Relaxed point defects in NdRu2P2 (I4/mmm)

Each is one defect in a periodic cell, named by the atoms that it adds and removes. Nearby atoms may have rearranged, and its site needn't be the most stable one. Unless it was free, the lattice is the bulk crystal's, which may come from another functional.

One interstitial H atom (HNd2P4Ru4), relaxed in r2SCAN with the lattice free:
11
Lattice="4.0154 4.0325 -0.0002 4.0206 -4.0378 0 -14.0671 6.062 -5.4176" pbc="T T T"
H -8.039 6.022 -4.626
P -8.03 3.828 -3.816
P -4.027 4.178 -3.816
Ru -4.018 1.984 -2.93
Ru -2.008 -0.035 -2.675
Ru -2.011 4 -2.727
Ru 0 1.981 -2.469
P -2.113 1.991 -1.529
P 2.112 1.972 -1.529
Nd 0.125 -0.106 -0.018
Nd 3.895 0.031 -0.018
